Relaxed point defects in Ag2MgGeSe4 (I-4)

Each is one defect in a periodic cell, named by the atoms that it adds and removes. Nearby atoms may have rearranged, and its site needn't be the most stable one. Unless it was free, the lattice is the bulk crystal's, which may come from another functional.

One interstitial Ni atom (Ag12Ge6Mg6NiSe24, charge +2, atomic moments summing to 1.8 μB), relaxed in HSE06:
49
Lattice="2.9984 -8.9953 -5.6554 2.9984 8.9953 -5.6554 8.9953 -2.9984 5.6554" pbc="T T T"
Ag 6.035 -3.015 -8.523
Ag 5.952 2.962 -8.489
Se 4.323 -4.528 -7.156
Se 7.617 -1.372 -7.161
Se 4.352 1.33 -7.131
Mg 5.987 -0.028 -5.753
Mg 5.774 -5.964 -5.68
Ag 8.972 -3.031 -5.682
Ag 14.944 -2.959 -5.617
Ag 3.009 -2.863 -5.577
Mg 11.973 0.041 -5.575
Ni 9.012 -5.984 -5.458
Se 7.357 1.562 -4.281
Se 4.663 4.406 -4.283
Se 4.652 -7.632 -4.158
Se 7.292 -4.469 -4.23
Se 13.339 -4.384 -4.155
Se 10.631 -1.652 -4.226
Se 4.717 -1.547 -4.124
Ge 6.004 2.98 -3.033
Ag 8.972 -0.051 -2.889
Ge 6.029 -9.008 -2.826
Ag 8.993 -6.01 -2.774
Ge 6.011 -2.958 -2.754
Ge 11.955 -3.011 -2.824
Ag 2.944 -0.085 -2.771
Se 10.605 1.583 -1.557
Se 7.406 -7.667 -1.454
Se 4.622 -4.374 -1.518
Se 10.551 -4.328 -1.451
Se 7.364 4.203 -1.458
Se 10.565 -10.281 -1.417
Se 1.34 -1.662 -1.393
Se 7.445 -1.65 -1.433
Se 4.626 1.803 -1.431
Mg 3.05 -2.984 -0.065
Ag 6.051 -5.965 -0.014
Ag 5.994 -0.002 -0.003
Ag 11.947 -0.023 -0.013
Mg 9.204 2.986 -0.046
Mg 9.01 -3.007 0.088
Se 7.69 1.475 1.403
Se 10.37 -7.354 1.472
Se 7.636 -4.601 1.531
Se 4.368 -1.42 1.473
Se 10.35 -1.37 1.555
Ge 9.017 -6.007 2.838
Ag 6.055 -2.933 2.815
Ge 8.991 -0.006 2.905

One interstitial Ni atom (Ag12Ge6Mg6NiSe24, charge +1, atomic moments summing to 1 μB), relaxed in HSE06:
49
Lattice="2.9984 -8.9953 -5.6554 2.9984 8.9953 -5.6554 8.9953 -2.9984 5.6554" pbc="T T T"
Ag 6.012 -2.959 -8.573
Ge 8.936 0.068 -8.452
Se 7.556 -1.319 -7.163
Se 4.44 1.327 -7.204
Se 4.503 -4.552 -7.054
Mg 5.99 0.026 -5.662
Ag 3.111 3.017 -5.742
Mg 6.061 -5.923 -5.578
Ag 14.938 -3.131 -5.573
Ag 2.986 -2.954 -5.632
Ag 8.951 -2.886 -5.649
Ag 8.979 3.059 -5.586
Se 4.656 -7.607 -4.264
Se 13.216 -4.478 -4.204
Se 4.721 -1.62 -4.197
Se 10.679 -1.585 -4.211
Se 7.337 1.599 -4.171
Se 4.689 4.436 -4.226
Se 7.442 -4.383 -4.117
Ag 3.007 -5.988 -2.915
Ag 2.997 -0.127 -2.862
Ge 5.96 2.99 -2.868
Ag 8.826 5.698 -2.856
Ge 6.05 -2.999 -2.824
Ge 11.975 -3 -2.839
Ag 9.001 -0.035 -2.836
Ge 11.986 2.987 -2.821
Ag 9.056 -6.003 -2.706
Se 4.464 1.717 -1.565
Se 10.695 -10.294 -1.486
Se 4.636 -4.374 -1.531
Se 1.387 -1.672 -1.458
Se 10.588 1.634 -1.488
Se 7.361 -7.634 -1.436
Se 10.592 -4.277 -1.419
Se 7.408 -1.646 -1.437
Se 7.266 4.271 -1.373
Ag 5.86 0.068 -0.253
Mg 3.037 -3.054 -0.102
Mg 9.016 -8.982 -0.013
Mg 8.919 2.892 -0.038
Mg 9.031 -2.913 0.067
Se 10.328 -7.37 1.456
Se 7.698 -4.571 1.477
Se 4.29 -1.383 1.49
Se 10.471 -1.353 1.478
Se 7.673 1.291 1.594
Ni 6.363 -0.701 2.252
Ge 9.219 0.025 2.905

One interstitial Ni atom (Ag12Ge6Mg6NiSe24), loosely relaxed in HSE06:
49
Lattice="2.9984 -8.9953 -5.6554 2.9984 8.9953 -5.6554 8.9953 -2.9984 5.6554" pbc="T T T"
Ag 6.206 -3.155 -8.486
Se 4.384 1.415 -7.18
Se 7.571 -1.281 -7.149
Se 4.616 -4.561 -6.91
Ag 8.882 -2.986 -5.664
Mg 5.955 0.049 -5.684
Mg 6.149 -6.006 -5.525
Ag 14.844 -3.211 -5.467
Se 4.71 4.345 -4.357
Se 4.683 -7.671 -4.253
Se 10.678 -1.607 -4.281
Se 4.685 -1.629 -4.243
Se 7.369 1.596 -4.224
Se 13.154 -4.621 -3.996
Se 7.452 -4.418 -4.047
Ni 12.266 -6.842 -3.014
Ag 3.074 -6.007 -2.906
Ag 9.053 -0.017 -2.881
Ge 6.037 3.032 -2.914
Ge 6.031 -8.979 -2.82
Ag 9.297 -6.079 -2.82
Ge 6.033 -2.977 -2.849
Ge 11.945 -2.944 -2.809
Ag 3.068 -0.128 -2.797
Se 4.552 1.756 -1.586
Se 7.346 4.474 -1.582
Se 7.438 -7.599 -1.517
Se 4.599 -4.295 -1.514
Se 7.365 -1.563 -1.493
Se 10.581 1.694 -1.513
Se 10.692 -10.311 -1.351
Se 10.497 -4.175 -1.413
Se 1.355 -1.628 -1.437
Ag 11.91 -5.933 -0.17
Ag 5.719 -0.04 -0.151
Mg 8.887 3.053 -0.177
Ag 5.985 -5.975 -0.062
Mg 9.017 -8.928 -0.021
Mg 3.038 -2.938 -0.037
Ag 11.859 -0.024 -0.004
Mg 8.888 -2.873 0.075
Se 7.611 1.383 1.198
Se 10.38 -7.352 1.451
Se 7.651 -4.617 1.454
Se 4.371 -1.432 1.537
Se 10.378 -1.463 1.564
Ge 9.022 -5.99 2.809
Ag 6.168 -2.945 2.885
Ge 9.094 -0.011 2.904

One interstitial Ni atom (Ag12Ge6Mg6NiSe24, charge +4, atomic moments summing to 1.8 μB), loosely relaxed in HSE06:
49
Lattice="2.9984 -8.9953 -5.6554 2.9984 8.9953 -5.6554 8.9953 -2.9984 5.6554" pbc="T T T"
Ag 5.957 -3.051 -8.618
Ge 8.748 -0.023 -8.478
Ag 5.929 2.978 -8.475
Se 4.335 1.351 -7.171
Se 4.463 -4.617 -7.084
Se 7.423 -1.382 -7.146
Ag 14.866 -3.027 -5.678
Ag 8.936 -2.91 -5.723
Mg 6.037 -6.014 -5.636
Ag 3.005 -3.018 -5.648
Mg 5.921 0.02 -5.611
Mg 11.93 0.002 -5.443
Se 4.682 4.399 -4.262
Se 4.532 -7.574 -4.215
Se 7.404 -4.41 -4.221
Se 13.262 -4.43 -4.224
Se 4.642 -1.659 -4.153
Se 7.365 1.59 -4.176
Se 10.559 -1.657 -4.121
Ni 8.959 -8.943 -3.041
Ge 6.043 -3.062 -2.874
Ge 5.999 3.025 -2.875
Ag 9.009 -5.969 -2.842
Ge 11.956 -3.061 -2.831
Ag 3.044 -0.076 -2.777
Ag 8.931 -0.027 -2.808
Ge 11.983 3.031 -2.791
Ag 9.015 5.892 -2.802
Se 4.642 -4.443 -1.552
Se 10.499 -10.191 -1.549
Se 7.377 -7.777 -1.549
Se 7.398 -1.72 -1.475
Se 10.561 1.629 -1.514
Se 4.592 1.681 -1.531
Se 7.322 4.395 -1.49
Se 10.603 -4.405 -1.442
Se 1.373 -1.623 -1.43
Ag 5.953 -0.03 -0.187
Mg 3.049 -3.071 -0.111
Mg 8.929 3.039 -0.109
Ag 6.016 -5.969 0.044
Mg 9.057 -2.997 0.012
Ag 11.975 0.023 -0.026
Se 10.364 -7.359 1.54
Se 7.684 -4.594 1.457
Se 10.44 -1.44 1.515
Se 4.267 -1.341 1.515
Se 7.719 1.301 1.475
Ge 9.183 -0.002 2.866
